Relaxed structures: I-4 Ni3P(110) on Fm-3m CoSi2(110)

3 cells of Ni3P(110) on 4 of CoSi2(110), with [1-11] along [1-1-2]; the film is strained by +0.4% and −2.0% in the plane and +1.0% along its normal. The learned potential PET-MAD placed the film on the substrate, for up to three pairs of terminations. DFT then relaxed up to 6 Å on each side of the interface, with the rest of the substrate held and the rest of the film rigid, and the same atoms of each slab alone.

The strained slab of I-4 Ni3P(110) alone (72 Ni and 24 P atoms), relaxed in r2SCAN+rVV10:
96
Lattice="3.7533 5.3079 0 -11.2598 5.3079 0 0 0 24" pbc="T T F"
Ni 0.717 2.062 6.518
Ni -8.04 3.831 6.518
Ni -1.785 5.601 6.518
Ni -4.189 2.486 6.605
Ni 2.066 4.255 6.606
Ni -6.691 6.024 6.605
P -0.044 4.199 6.678
P -8.802 5.968 6.677
P -2.546 7.738 6.678
Ni -1.731 2.88 6.856
Ni -4.233 6.419 6.856
Ni -6.736 9.957 6.856
P -0.923 0.839 7.19
P -3.425 4.378 7.19
P -5.928 7.916 7.19
Ni -5.586 4.27 7.638
Ni 0.669 6.04 7.638
Ni -8.089 7.808 7.638
Ni -1.345 4.536 8.618
Ni -10.103 6.305 8.618
Ni -3.847 8.075 8.618
Ni 0.899 3.43 8.667
Ni -7.859 5.2 8.666
Ni -1.603 6.969 8.667
Ni -3.421 3.021 9.015
Ni 2.834 4.79 9.015
Ni -5.924 6.56 9.015
Ni -1.198 1.958 9.136
Ni -3.7 5.497 9.136
Ni -6.202 9.035 9.136
Ni -5.839 4.076 10.029
Ni 0.417 5.845 10.029
Ni -8.341 7.614 10.029
P -0.384 3.778 10.367
P -9.142 5.548 10.367
P -2.887 7.317 10.367
P -3.87 4.155 10.906
P 2.385 5.924 10.906
P -6.372 7.693 10.905
Ni 0.553 1.764 10.955
Ni -1.949 5.303 10.955
Ni -4.451 8.842 10.955
Ni -2.17 2.724 11.312
Ni 1.604 3.944 11.324
Ni -7.154 5.714 11.324
Ni -4.672 6.263 11.312
Ni -0.898 7.483 11.324
Ni -7.175 9.801 11.312
Ni -0.504 3.909 12.657
Ni -5.396 4.291 12.7
Ni -9.261 5.678 12.657
Ni 0.86 6.06 12.7
Ni -3.006 7.448 12.657
Ni -7.898 7.829 12.7
Ni -0.49 1.022 13.025
Ni -2.992 4.561 13.025
Ni -5.494 8.099 13.025
P 1.226 2.454 13.059
P -7.532 4.224 13.059
P -1.276 5.993 13.059
P -2.062 2.58 13.615
P -4.564 6.119 13.615
P -7.066 9.658 13.615
Ni -4.285 2.51 13.942
Ni 1.971 4.279 13.942
Ni -6.787 6.048 13.942
Ni -0.088 2.74 14.832
Ni -8.846 4.509 14.832
Ni -2.59 6.278 14.832
Ni -6.621 3.419 14.955
Ni -0.366 5.188 14.955
Ni -9.124 6.957 14.955
Ni -2.195 1.247 15.296
Ni -4.697 4.786 15.296
Ni -7.199 8.324 15.296
Ni 0.031 0.204 15.354
Ni -2.471 3.743 15.354
Ni -4.973 7.282 15.354
Ni -4.558 2.334 16.33
Ni 1.698 4.103 16.33
Ni -7.06 5.873 16.33
P 0.872 2.105 16.781
P -7.886 3.875 16.781
P -1.63 5.644 16.781
Ni -0.769 3.563 17.134
Ni -9.527 5.332 17.134
Ni -3.271 7.101 17.134
P -2.588 2.413 17.278
P -5.091 5.951 17.278
P -7.593 9.49 17.278
Ni -5.84 3.975 17.372
Ni 0.415 5.744 17.372
Ni -8.342 7.513 17.372
Ni -0.844 0.98 17.455
Ni -3.346 4.519 17.455
Ni -5.849 8.057 17.455
